Relaxed structures from a DFT study of Fe on Zn's site at the intrinsic stacking fault on (111) in ZnTe (F-43m)

They can include metastable forms and reference structures, such as a clean host or a free molecule. Learned potentials proposed many of the starting structures, and made any amorphous part.

A guest at one site (FeTe96Zn95, charge +1, net moment 5 μB), relaxed in r2SCAN:
192
Lattice="12.9704 -7.4884 0 0 14.9769 0 0 0 28.2747" pbc="T T T"
Zn 10.817 -3.713 0.002
Zn 4.346 -0.023 0.002
Zn 10.777 3.736 0.002
Zn 2.153 3.777 0.002
Zn 8.624 7.466 0.002
Zn 2.194 11.225 0.002
Te 6.483 -3.742 2.633
Te 10.802 -3.743 2.635
Te 0 0.001 2.6
Te 4.328 0.006 2.636
Te 8.647 0.001 2.631
Te 2.168 3.745 2.635
Te 6.488 3.746 2.633
Te 10.811 3.739 2.635
Te 0 7.486 2.633
Te 4.323 7.489 2.631
Te 8.643 7.494 2.635
Te 2.159 11.227 2.636
Zn 8.639 -4.987 3.531
Zn 2.193 -1.265 3.523
Zn 6.492 -1.251 3.527
Zn 10.808 -1.24 3.526
Zn 0 2.532 3.523
Zn 4.332 2.502 3.53
Zn 8.641 2.493 3.527
Zn 2.163 6.248 3.527
Zn 6.479 6.238 3.527
Zn 10.778 6.223 3.523
Zn 0 9.975 3.53
Zn 4.33 9.981 3.526
Te 8.644 -4.99 6.166
Te 2.156 -1.244 6.156
Te 6.484 -1.246 6.164
Te 10.807 -1.249 6.164
Te 0 2.49 6.156
Te 4.326 2.498 6.166
Te 8.649 2.496 6.164
Te 2.163 6.239 6.164
Te 6.486 6.243 6.164
Te 10.815 6.245 6.156
Te 0 9.982 6.166
Te 4.321 9.985 6.164
Zn 4.324 -2.496 7.046
Zn 0 4.993 7.046
Zn 8.646 4.993 7.046
Zn 10.804 -6.237 7.05
Zn 8.645 -2.494 7.053
Zn 6.487 1.249 7.053
Zn 10.808 1.247 7.053
Zn 2.167 1.251 7.05
Zn 4.325 4.994 7.053
Zn 2.162 8.735 7.053
Zn 6.483 8.738 7.053
Zn 0 12.476 7.05
Te 10.809 -6.24 9.689
Te 4.32 -2.494 9.687
Te 8.646 -2.495 9.693
Te 2.161 1.248 9.689
Te 6.486 1.249 9.693
Te 10.809 1.248 9.693
Te 0 4.99 9.687
Te 4.324 4.993 9.693
Te 8.65 4.995 9.687
Te 2.162 8.736 9.693
Te 6.484 8.738 9.693
Te 0 12.482 9.689
Zn 6.483 -3.742 10.579
Zn 10.808 -3.743 10.58
Zn 0 0.001 10.58
Zn 4.324 0.001 10.58
Zn 8.647 0.001 10.582
Zn 2.162 3.745 10.58
Zn 6.487 3.746 10.579
Zn 10.809 3.744 10.58
Zn 0 7.487 10.579
Zn 4.324 7.489 10.582
Zn 8.647 7.49 10.58
Zn 2.162 11.233 10.58
Te 6.484 -3.743 13.232
Te 10.809 -3.744 13.233
Te 0 0 13.233
Te 4.323 0 13.233
Te 8.647 0.001 13.235
Te 2.161 3.745 13.233
Te 6.486 3.745 13.232
Te 10.808 3.745 13.233
Te 0 7.488 13.232
Te 4.323 7.489 13.235
Te 8.647 7.489 13.233
Te 2.162 11.234 13.233
Zn 10.808 -6.24 14.123
Zn 4.323 -2.496 14.125
Zn 8.646 -2.496 14.122
Zn 2.162 1.249 14.123
Zn 6.484 1.249 14.122
Zn 10.809 1.249 14.122
Zn 0 4.993 14.125
Zn 4.324 4.992 14.122
Zn 8.647 4.993 14.125
Zn 2.161 8.737 14.122
Zn 6.485 8.738 14.122
Zn 0 12.481 14.123
Te 10.809 -6.24 16.78
Te 4.325 -2.496 16.782
Te 8.647 -2.496 16.779
Te 2.162 1.249 16.78
Te 6.485 1.249 16.779
Te 10.809 1.249 16.779
Te 0 4.995 16.782
Te 4.323 4.993 16.779
Te 8.645 4.992 16.782
Te 2.162 8.738 16.779
Te 6.486 8.737 16.779
Te 0 12.481 16.78
Zn 6.488 -3.745 17.662
Zn 10.809 -3.744 17.66
Zn 0 0.001 17.658
Zn 4.324 0.001 17.66
Zn 8.647 0.001 17.658
Zn 2.162 3.745 17.66
Zn 6.483 3.743 17.662
Zn 10.809 3.745 17.66
Zn 0 7.492 17.662
Zn 4.324 7.489 17.658
Zn 8.647 7.489 17.66
Zn 2.162 11.233 17.66
Te 6.489 -3.746 20.314
Te 10.809 -3.742 20.312
Te 0 0 20.311
Te 4.325 0 20.313
Te 8.647 0.001 20.309
Te 2.162 3.747 20.312
Te 6.481 3.742 20.314
Te 10.807 3.744 20.312
Te 0 7.494 20.314
Te 4.323 7.489 20.309
Te 8.645 7.488 20.313
Te 2.163 11.232 20.313
Zn 8.652 -4.995 21.189
Zn 2.163 -1.248 21.177
Zn 6.488 -1.249 21.185
Zn 10.809 -1.244 21.184
Zn 0 2.498 21.177
Zn 4.318 2.494 21.189
Zn 8.644 2.495 21.185
Zn 2.162 6.244 21.184
Zn 6.482 6.239 21.184
Zn 10.808 6.24 21.177
Zn 0 9.991 21.189
Zn 4.327 9.983 21.184
Te 2.169 -1.252 23.84
Te 6.49 -1.25 23.84
Te 10.809 -1.242 23.839
Te 0 2.505 23.84
Te 8.642 2.494 23.839
Te 2.161 6.246 23.839
Te 6.48 6.238 23.839
Te 10.801 6.236 23.84
Te 4.328 9.982 23.839
Te 8.65 -4.994 23.851
Te 4.32 2.495 23.851
Te 0 9.989 23.851
Zn 10.817 -6.245 24.688
Zn 4.335 -2.502 24.714
Zn 8.653 -2.493 24.719
Zn 2.153 1.243 24.69
Zn 6.484 1.242 24.719
Zn 10.803 1.252 24.719
Zn 0 5.006 24.714
Zn 4.318 4.996 24.719
Zn 8.635 4.986 24.714
Zn 2.167 8.741 24.719
Zn 6.486 8.73 24.719
Zn 0 12.491 24.689
Te 10.832 -6.254 27.384
Te 4.33 -2.5 27.367
Te 8.651 -2.5 27.371
Te 2.138 1.235 27.385
Te 6.479 1.247 27.371
Te 10.81 1.254 27.371
Te 0 5 27.367
Te 4.319 4.988 27.371
Te 8.64 4.989 27.367
Te 2.16 8.743 27.371
Te 6.491 8.736 27.372
Te 0 12.508 27.385
Zn 6.493 -3.748 28.268
Fe 0 0 28.259
Zn 8.647 0 28.266
Zn 6.477 3.74 28.268
Zn 0 7.498 28.268
Zn 4.324 7.489 28.266
